Relaxed surfaces of Fe3Pd4 (C2/m)

Miller indices refer to the conventional cell with roughly a = 8.6 Å, b = 3.8 Å, c = 6.1 Å, beta = 96.7°. A slab's termination, or an adsorbate's site, needn't be the most stable one. Unless it was free, the lattice is the bulk crystal's, which may come from another functional.

A (31-1) slab (15 Fe and 20 Pd atoms, net moment 54.2 μB), relaxed in r2SCAN:
35
Lattice="7.1905 0 0 -3.3181 6.1865 0 0 0 23.228" pbc="T T F"
Pd -0.921 2.886 7.184
Pd 1.696 3.823 7.164
Pd 1.083 0.904 7.273
Pd 3.685 1.824 7.253
Fe 4.255 4.536 7.273
Fe -0.233 5.481 7.262
Fe 5.701 0.181 7.458
Pd -1.365 4.527 9.332
Fe -0.003 0.019 9.412
Pd 0.659 2.564 9.447
Pd 3.222 3.585 9.386
Fe 1.212 5.265 9.352
Fe 2.674 0.905 9.471
Pd 5.237 1.691 9.516
Pd 2.777 5.254 11.525
Fe -1.822 5.994 11.543
Fe 4.155 0.724 11.614
Pd 0.194 4.308 11.561
Fe -0.376 1.64 11.685
Pd 2.215 2.381 11.703
Pd 4.798 3.326 11.667
Pd -0.245 5.943 13.712
Fe 5.636 0.543 13.757
Fe 1.122 1.429 13.816
Pd 1.77 4.05 13.842
Pd 4.333 5.07 13.781
Fe 3.78 2.369 13.876
Pd -0.833 3.108 13.896
Fe 2.61 1.267 15.77
Pd 0.037 0.544 15.955
Fe 5.225 2.153 15.966
Fe 0.737 3.098 15.955
Pd -1.277 4.749 16.044
Pd 1.308 5.81 15.975
Pd 3.296 3.811 16.064

A (112) slab (15 Fe and 20 Pd atoms, net moment 53.9 μB), relaxed in r2SCAN:
35
Lattice="4.7542 0 0 -2.1214 9.2737 0 0 0 23.2949" pbc="T T F"
Pd 2.947 0.062 7.194
Pd 0.576 1.501 7.206
Pd 2.964 2.876 7.191
Pd -1.574 7.904 7.209
Fe 0.589 4.119 7.29
Fe 3.104 5.392 7.325
Fe 0.781 6.673 7.376
Fe 3.809 1.406 9.304
Fe 1.559 2.707 9.34
Fe -0.728 3.988 9.434
Pd 1.655 5.279 9.401
Pd 1.401 0.167 9.515
Pd -0.728 6.64 9.451
Pd 1.639 8.079 9.539
Pd 0.155 2.546 11.493
Fe 0 0 11.647
Fe 2.526 1.296 11.617
Pd 2.525 3.911 11.577
Pd 0.108 5.362 11.718
Fe 0.107 7.978 11.678
Pd 2.478 6.728 11.802
Pd 0.994 1.195 13.756
Pd 3.361 2.633 13.843
Pd 1.232 9.107 13.78
Pd 0.978 3.995 13.893
Fe 3.361 5.285 13.861
Fe 1.073 6.566 13.955
Fe -1.176 7.867 13.991
Fe 1.852 2.601 15.919
Fe -0.471 3.881 15.97
Fe 2.044 5.155 16.005
Pd 4.207 1.37 16.086
Pd -0.331 6.398 16.103
Pd 2.056 7.773 16.089
Pd -0.314 9.212 16.101

A (001) slab (12 Fe and 16 Pd atoms, net moment 43.6 μB), relaxed in r2SCAN with the first 10 atoms held:
28
Lattice="3.8145 0 0 0 8.7097 0 0 0 26.0297" pbc="T T F"
Pd 0 3.662 11.133
Pd 1.907 8.017 11.133
Pd 0 1.074 12.018
Pd 1.907 5.429 12.018
Pd 1.907 2.814 13.015
Pd 0 7.169 13.015
Pd 1.907 0.226 13.9
Pd 0 4.581 13.9
Fe 0 1.993 14.614
Fe 1.907 6.348 14.614
Pd 0 7.606 7.292
Pd 1.907 0.773 8.027
Pd 0 4.984 8.037
Fe 0 2.459 8.734
Fe 1.907 6.784 8.751
Fe 0 0.018 9.571
Fe 1.907 4.331 9.566
Fe 1.907 1.9 10.416
Fe 0 6.232 10.412
Fe 1.907 3.905 15.469
Fe 0 8.217 15.487
Fe 1.907 1.396 16.325
Fe 0 5.738 16.341
Pd 0 3.139 16.97
Pd 1.907 7.47 17.016
Pd 0 0.532 17.843
Pd 1.907 4.91 17.841
Pd 1.907 2.284 18.714
